Relaxed structures: LaZrN2

One point defect at a time was put into LaZrN2: N vacancy; N interstitial; C interstitial. The perfect cell has 28 atoms. Its lattice was held, and the atoms relaxed.

A neutral N vacancy in LaZrN2 (R-3m), 28-atom cell, relaxed in r2SCAN:
{"group": "R3", "cell": {"a": 8.953, "c": 17.688}, "sites": [["La", "3a", 0, 0, 0.2844], ["La", "9b", 0.0466, 0.2398, 0.9505], ["La", "9b", 0.1427, 0.7136, 0.2867], ["N", "3a", 0, 0, 0.5202], ["N", "9b", 0.0471, 0.2366, 0.1856], ["N", "9b", 0.048, 0.2379, 0.7182], ["N", "9b", 0.1411, 0.7131, 0.5206], ["N", "9b", 0.1418, 0.7131, 0.0508], ["Zr", "3a", 0, 0, 0.785], ["Zr", "9b", 0.0428, 0.2358, 0.452], ["Zr", "9b", 0.1309, 0.7161, 0.789]]}

A neutral N vacancy in LaZrN2 (R-3m), 28-atom cell, relaxed in PBEsol:
{"group": "R3", "cell": {"a": 8.874, "c": 17.533}, "sites": [["La", "3a", 0, 0, 0.4296], ["La", "9b", 0.0475, 0.8101, 0.0943], ["La", "9b", 0.1406, 0.4275, 0.4309], ["N", "3a", 0, 0, 0.1937], ["N", "9b", 0.0464, 0.8078, 0.8599], ["N", "9b", 0.0467, 0.808, 0.3307], ["N", "9b", 0.1428, 0.4299, 0.1943], ["N", "9b", 0.1434, 0.4278, 0.6634], ["Zr", "3a", 0, 0, 0.9294], ["Zr", "9b", 0.0495, 0.7971, 0.592], ["Zr", "9b", 0.1404, 0.4307, 0.929]]}

A neutral N interstitial in LaZrN2 (R-3m), 28-atom cell, relaxed in r2SCAN (doubtful: the result may have an error that comes from the set-up or the analysis):
29
Lattice="-1.692 4.8845 -5.896 -5.0761 0.9769 5.896 3.3841 3.9076 5.896" pbc="T T T"
N -1.685 4.839 -1.73
La -1.661 2.897 0.007
La -3.348 5.816 0.028
La -0.01 5.806 0.046
La 1.68 8.781 0.015
N -1.713 0.93 1.729
N -3.321 3.932 1.761
N 0.037 3.86 1.768
N -5.079 6.723 1.794
N -1.68 6.73 1.777
N 1.655 6.863 1.769
Zr -3.355 1.928 2.93
Zr -1.677 4.807 2.948
Zr 1.667 4.844 2.949
Zr 0.026 7.798 2.936
Zr 0.006 1.883 2.996
Zr -5.1 4.805 2.961
Zr -3.428 7.575 3.025
N -5.059 2.849 4.129
N -1.721 2.86 4.149
N -1.598 8.828 4.143
N -3.375 5.736 4.221
N 0.049 5.803 4.159
N 1.598 2.854 4.268
La -1.663 7.053 5.742
La -3.371 3.844 5.917
La -0.033 3.874 5.911
N -1.726 5.429 7.157
N -1.726 4.369 7.901

A neutral N interstitial in LaZrN2 (R-3m), 28-atom cell, relaxed in PBEsol (doubtful: the result may have an error that comes from the set-up or the analysis):
29
Lattice="-1.6771 4.8413 -5.8443 -5.0312 0.9683 5.8443 3.3542 3.873 5.8443" pbc="T T T"
N -1.672 4.793 -1.707
La -1.651 2.871 0.007
La -3.321 5.766 0.025
La -0.01 5.751 0.046
La 1.668 8.702 0.014
N -1.691 0.926 1.704
N 0.034 3.821 1.744
N -3.295 3.897 1.734
N 1.642 6.799 1.74
N -5.036 6.663 1.768
N -1.665 6.672 1.752
Zr -3.324 1.917 2.902
Zr -5.054 4.762 2.935
Zr -1.659 4.765 2.927
Zr 1.653 4.802 2.925
Zr 0.024 7.728 2.909
Zr 0.004 1.866 2.967
Zr -3.396 7.499 3.004
N -5.015 2.828 4.107
N -1.702 2.835 4.122
N 0.044 5.756 4.13
N -1.587 8.755 4.103
N 1.59 2.83 4.236
N -3.347 5.676 4.196
La -1.65 6.993 5.687
La -3.338 3.806 5.866
La -0.033 3.84 5.858
N -1.712 5.385 7.102
N -1.707 4.334 7.836

A neutral C interstitial in LaZrN2 (R-3m), 28-atom cell, relaxed in r2SCAN:
29
Lattice="-1.692 4.8845 -5.896 -5.0761 0.9769 5.896 3.3841 3.9076 5.896" pbc="T T T"
N -1.621 4.868 -1.773
La -1.686 2.957 -0.021
La -3.397 5.842 -0.004
La 0.021 5.858 -0.05
La -0.23 0.148 0.151
N -1.684 6.752 1.641
N -3.376 3.887 1.747
N 0.008 3.906 1.722
N 1.777 6.779 1.684
N -1.737 1.104 1.788
N -5.061 6.878 1.754
Zr 1.712 4.842 2.944
Zr -5.044 4.873 2.948
Zr -1.67 4.882 2.913
Zr 0.17 7.661 2.868
Zr -3.383 1.987 2.978
Zr -0.007 1.98 2.963
Zr -3.406 7.801 2.954
N -1.278 8.513 3.909
N 1.585 2.938 4.146
N 0.061 5.811 4.098
N -3.356 5.871 4.131
N -1.702 2.926 4.176
N -5.129 3.036 4.152
C -2.193 9.047 4.621
La -3.388 3.909 5.886
La -0.034 3.925 5.888
La -1.666 6.83 5.885
N -1.665 4.861 7.662

A neutral C interstitial in LaZrN2 (R-3m), 28-atom cell, relaxed in PBEsol:
29
Lattice="-1.6771 4.8413 -5.8443 -5.0312 0.9683 5.8443 3.3542 3.873 5.8443" pbc="T T T"
N -1.609 4.824 -1.747
La -1.673 2.93 -0.019
La -3.363 5.79 -0.002
La 0.023 5.805 -0.047
La -0.235 0.149 0.161
N -1.669 6.7 1.624
N -3.346 3.856 1.724
N 0.009 3.869 1.702
N 1.77 6.715 1.654
N -5.024 6.812 1.729
N -1.727 1.092 1.778
Zr 0.18 7.589 2.838
Zr -3.359 1.98 2.949
Zr -0.008 1.962 2.94
Zr -4.999 4.832 2.918
Zr -1.654 4.838 2.891
Zr 1.701 4.797 2.918
Zr -3.38 7.727 2.919
N -1.269 8.445 3.868
N -1.687 2.905 4.148
N 1.581 2.909 4.122
N -5.084 3.001 4.126
N -3.324 5.817 4.102
N 0.061 5.76 4.074
C -2.183 8.972 4.57
La -3.36 3.873 5.835
La -0.03 3.891 5.838
La -1.647 6.767 5.832
N -1.653 4.82 7.582
